Relaxed surfaces of AlSiTi2Mn4 (P4/mmm)

Miller indices refer to the conventional cell with roughly a = 4.1 Å, c = 5.9 Å. A slab's termination, or an adsorbate's site, needn't be the most stable one. Unless it was free, the lattice is the bulk crystal's, which may come from another functional.

A (001) slab (2 Al, 8 Mn, 2 Si and 4 Ti atoms, net moment 18.5 μB), relaxed in r2SCAN with the first 8 atoms held:
16
Lattice="4.2233 0 0 0 4.2233 0 0 0 25.2284" pbc="T T F"
Al 0 0 10.349
Ti 2.112 2.112 10.349
Mn 2.112 0 11.88
Mn 0 2.112 11.88
Ti 0 0 13.348
Si 2.112 2.112 13.348
Mn 2.112 0 14.816
Mn 0 2.112 14.816
Ti 0 0 7.284
Si 2.112 2.112 7.514
Mn 2.112 0 8.79
Mn 0 2.112 8.79
Al 0 0 16.369
Ti 2.112 2.112 16.358
Mn 2.112 0 18.031
Mn 0 2.112 18.031

A (110) slab (4 Al, 16 Mn, 4 Si and 8 Ti atoms, net moment 38.3 μB), relaxed in r2SCAN with the first 16 atoms held:
32
Lattice="5.9727 0 0 0 5.998 0 0 0 25.1521" pbc="T T F"
Ti 0 0 10.336
Al 2.986 0 10.336
Si 0 2.999 10.336
Ti 2.986 2.999 10.336
Mn 1.493 1.531 11.829
Mn 4.479 1.531 11.829
Mn 1.493 4.467 11.829
Mn 4.479 4.467 11.829
Al 0 0 13.323
Ti 2.986 0 13.323
Ti 0 2.999 13.323
Si 2.986 2.999 13.323
Mn 1.493 1.531 14.816
Mn 4.479 1.531 14.816
Mn 1.493 4.467 14.816
Mn 4.479 4.467 14.816
Ti 2.986 0 7.239
Ti 0 2.999 7.198
Al 0 0 7.331
Si 2.986 2.999 7.492
Mn 1.473 1.524 8.797
Mn 4.5 1.524 8.797
Mn 1.473 4.474 8.797
Mn 4.5 4.474 8.797
Ti 0 0 16.327
Al 2.986 0 16.334
Si 0 2.999 16.29
Ti 2.986 2.999 16.332
Mn 1.468 1.524 17.936
Mn 4.505 1.524 17.936
Mn 1.468 4.474 17.936
Mn 4.505 4.474 17.936

A (100) slab (3 Al, 12 Mn, 3 Si and 6 Ti atoms, net moment 27.8 μB), relaxed in r2SCAN with the first 8 atoms held:
24
Lattice="4.2233 0 0 0 5.998 0 0 0 25.2583" pbc="T T F"
Al 0 0 11.573
Mn 2.112 1.531 11.573
Ti 0 2.999 11.573
Mn 2.112 4.467 11.573
Ti 2.112 0 13.685
Mn 0 1.531 13.685
Si 2.112 2.999 13.685
Mn 0 4.467 13.685
Ti 0 2.999 7.237
Al 0 0 7.359
Mn 2.112 1.517 7.405
Mn 2.112 4.481 7.405
Mn 0 1.565 9.442
Mn 0 4.433 9.442
Ti 2.112 0 9.463
Si 2.112 2.999 9.502
Al 0 0 15.824
Mn 2.112 1.477 15.773
Ti 0 2.999 15.796
Mn 2.112 4.521 15.773
Si 2.112 2.999 17.756
Ti 2.112 0 17.932
Mn 0 1.556 17.994
Mn 0 4.442 17.994

A (112) slab (5 Al, 20 Mn, 5 Si and 10 Ti atoms, net moment 46.8 μB), relaxed in r2SCAN:
40
Lattice="5.9727 0 0 0 8.4645 0 0 0 23.2096" pbc="T T F"
Mn 1.456 2.106 7.269
Mn 4.517 2.106 7.269
Ti 2.986 4.322 7.329
Ti 2.986 8.439 7.338
Al 0 4.281 7.376
Mn 1.474 6.419 7.443
Mn 4.498 6.419 7.443
Si 0 0.012 7.541
Al 2.986 2.164 9.436
Mn 1.55 0.014 9.492
Mn 4.423 0.014 9.492
Ti 0 2.139 9.457
Mn 1.519 4.297 9.495
Mn 4.454 4.297 9.495
Ti 0 6.394 9.523
Si 2.986 6.38 9.531
Al 0 0.036 11.605
Ti 2.986 0.036 11.605
Mn 1.489 2.173 11.584
Mn 4.483 2.173 11.584
Si 0 4.268 11.605
Ti 2.986 4.268 11.605
Mn 1.489 6.364 11.625
Mn 4.483 6.364 11.625
Mn 1.55 0.057 13.718
Mn 4.423 0.057 13.718
Ti 0 2.142 13.686
Si 2.986 2.156 13.679
Mn 1.519 4.24 13.715
Mn 4.454 4.24 13.715
Ti 0 6.397 13.752
Al 2.986 6.373 13.773
Si 0 0.06 15.669
Mn 1.474 2.117 15.767
Mn 4.498 2.117 15.767
Al 0 4.255 15.834
Ti 2.986 0.097 15.872
Ti 2.986 4.214 15.88
Mn 1.456 6.43 15.94
Mn 4.517 6.43 15.94
